Computed properties of MgCd5HfO8 (Immm)

MgCd5HfO8 was built from Mg6SnO8 (Fm-3m; itself a constructed crystal) by replacing Sn by Hf, then replacing 83.3% of the Mg by Cd in an ordered pattern.

How was it computed?
r2SCAN: meta-GGA DFT, gave the structure
HSE06: hybrid DFT, at the r2SCAN geometry
PBEsol: plane-wave DFT, relaxed for itself

Computing times, on virtual CPUs of a shared AMD EPYC server
Method | k-points | One run
r2SCAN | 5×5×5 | 91 s on 1 CPU
PBEsol | 5×5×5 | 42 s on 1 CPU
r2SCAN+D3(BJ) | 5×5×5 | 50 s on 1 CPU
HSE06 | 3×3×3 | 39 s on 2 CPUs
One run is the wall time to compute the 15-atom cell from scratch, at fixed geometry with those k-points, plus any analysis of its bands, orbitals and charges, which differs between methods.

What does the calculation predict?
Property | Method and value
Band gap (eV) | r2SCAN gives 1.00, HSE06 gives 1.84, PBEsol gives 0.37
Formation energy (eV/atom) | r2SCAN gives −1.892, PBEsol gives −1.695
Volume per atom (Å³) | r2SCAN gives 13.29, PBEsol gives 13.17
Bulk modulus (GPa) | PBEsol gives 126
Harmonic-mean electron mass (m_e) | r2SCAN gives 0.230, PBEsol gives 0.193
Harmonic-mean hole mass (m_e) | r2SCAN gives 0.84, PBEsol gives 0.81

In r2SCAN the gap is direct; the valence edge is mainly O p; the conduction edge is mainly Cd s and O s.

What is known of its stability?
At 0 K, r2SCAN finds no imaginary vibration at the zone centre. Its r2SCAN energy of mixing from Mg6HfO8 and Cd6HfO8 in the Fm-3m structure is +26 meV/atom.

Where are the atoms?
{"space_group": "Immm (No. 71)", "abc_angstrom": [6.473, 6.626, 9.293], "angles": [90, 90, 90], "sites": [["O", "4j", 0.5, 0, 0.2393], ["O", "8n", 0.2361, 0.2164, 0], ["O", "4i", 0, 0, 0.2248], ["Cd", "8k", 0.25, 0.25, 0.25], ["Cd", "2d", 0, 0.5, 0], ["Mg", "2b", 0.5, 0, 0], ["Hf", "2a", 0, 0, 0]]}